Relaxed surfaces of SiO2 (Cc)

Miller indices refer to the conventional cell with roughly a = 18.5 Å, b = 5.0 Å, c = 23.8 Å, beta = 105.8°. A slab's termination, or an adsorbate's site, needn't be the most stable one. Unless it was free, the lattice is the bulk crystal's, which may come from another functional.

A (001) slab (96 O and 48 Si atoms), relaxed in r2SCAN with the first 90 atoms held:
144
Lattice="9.6056 0 0 2.6158 9.678 0 0 0 36.6342" pbc="T T F"
Si 9.236 2.973 11.378
Si 10.543 7.812 11.378
O 0.869 2.332 12.157
O 2.177 7.171 12.157
O 7.955 3.049 12.348
Si 4.355 3.711 12.339
O 9.263 7.888 12.348
Si 5.663 8.55 12.339
O 3.485 2.357 12.45
O 4.793 7.196 12.45
O 2.129 0.128 12.769
O 3.437 4.967 12.769
Si 2.097 1.726 12.981
Si 3.405 6.565 12.981
O 5.607 3.616 13.343
O 6.915 8.455 13.343
Si 7.175 3.501 13.679
Si 8.483 8.34 13.679
O 6.417 0.094 14.176
O 7.725 4.933 14.176
O 1.883 2.08 14.536
O 3.191 6.919 14.536
O 7.393 2.426 14.863
O 8.701 7.265 14.863
Si 7.122 0.918 15.37
Si 8.43 5.757 15.37
O 8.529 0.226 15.742
O 9.837 5.065 15.742
Si 2.118 1.824 16.105
Si 3.426 6.663 16.105
O 3.701 1.72 16.382
O 5.009 6.559 16.382
O 1.414 0.452 16.575
O 2.722 5.291 16.575
O 6.184 0.935 16.682
O 7.491 5.774 16.682
O 1.455 3.041 16.934
Si 1.278 4.643 16.895
O 2.763 7.88 16.934
Si 2.586 9.482 16.895
Si 4.919 1.592 17.433
Si 6.227 6.431 17.433
O 5.33 3.054 17.975
O 6.638 7.893 17.975
O 9.033 0.315 18.317
O 10.341 5.154 18.317
O 4.496 0.681 18.693
O 5.804 5.52 18.693
Si 5.297 4.083 19.215
Si 6.605 8.922 19.215
Si 8.496 0.084 19.812
O 3.794 4.22 19.784
Si 9.804 4.923 19.812
O 5.102 9.059 19.784
O 8.858 3.616 19.851
O 10.166 8.455 19.851
O 7.621 1.354 20.28
O 8.929 6.193 20.28
O 6.259 3.585 20.417
O 7.567 8.424 20.417
Si 7.693 2.904 20.713
Si 9.001 7.743 20.713
O 1.442 4.745 20.821
O 2.75 9.584 20.821
Si 2.898 4.128 21.123
Si 4.206 8.967 21.123
O 2.768 2.578 21.553
O 4.075 7.417 21.553
O 2.261 0.121 22.331
O 8.029 3.019 22.283
O 3.569 4.96 22.331
O 9.337 7.858 22.283
Si 2.638 1.606 22.835
Si 3.946 6.445 22.835
O 4.032 1.536 23.614
O 5.34 6.375 23.614
O 1.493 2.186 23.805
Si 7.656 3.428 23.796
O 2.801 7.025 23.805
Si 8.964 8.267 23.796
O 6.279 0.197 23.907
O 7.587 5.036 23.907
O 6.23 2.806 24.226
O 7.538 7.645 24.226
Si 5.397 1.441 24.438
Si 6.705 6.28 24.438
O 8.786 2.879 24.8
O 10.094 7.718 24.8
Si 0.592 2.188 25.136
Si 1.9 7.027 25.136
O 2.889 4.597 6.569
O 7.172 5.494 6.812
Si 2.325 5.196 7.843
O 2.63 6.953 7.953
Si 6.94 6.054 8.202
O 10.364 5.102 8.302
Si 3.05 8.366 8.345
O 6.905 7.748 8.388
O 11.628 9.579 8.42
O 5.148 3.064 8.463
O 4.037 0.633 8.828
Si 5.294 1.558 8.779
O 4.485 8.829 8.782
O 5.497 5.696 8.998
O 6.68 0.894 9.103
Si 6.081 8.79 9.206
Si 4.647 4.413 9.347
O 3.082 4.707 9.264
O 7.986 5.655 9.428
Si 8.219 0.652 9.64
Si 9.551 5.489 9.62
O 8.842 2.043 10.087
O 10.194 6.923 10.109
O 4.944 3.824 10.848
O 9.722 4.404 10.839
O 6.16 8.728 10.811
O 10.888 9.322 10.888
O 0.248 0.685 25.59
O 1.698 5.503 25.623
O 5.079 1.225 26.015
O 6.297 6.063 25.982
O 1.333 3.017 26.321
O 2.673 7.837 26.282
Si 3.197 9.293 26.757
Si 1.78 4.472 26.864
O 4.748 9.344 27.023
O 3.397 4.328 27.278
Si 6.803 6.364 27.508
Si 5.199 1.221 27.621
O 8.275 5.773 27.64
Si 4.815 4.22 27.902
O 6.711 7.894 27.899
O 6.571 0.432 28.044
O 5.467 2.805 28.041
O 11.754 9.646 27.994
O 10.652 4.989 28.159
Si 10.319 9.036 28.199
O 5.669 5.443 28.335
O 3.965 0.705 28.444
O 10.05 7.535 28.355
Si 5.596 9.021 28.44
Si 9.459 5.952 28.806
O 4.688 8.674 29.611
O 9.08 5.852 30.267
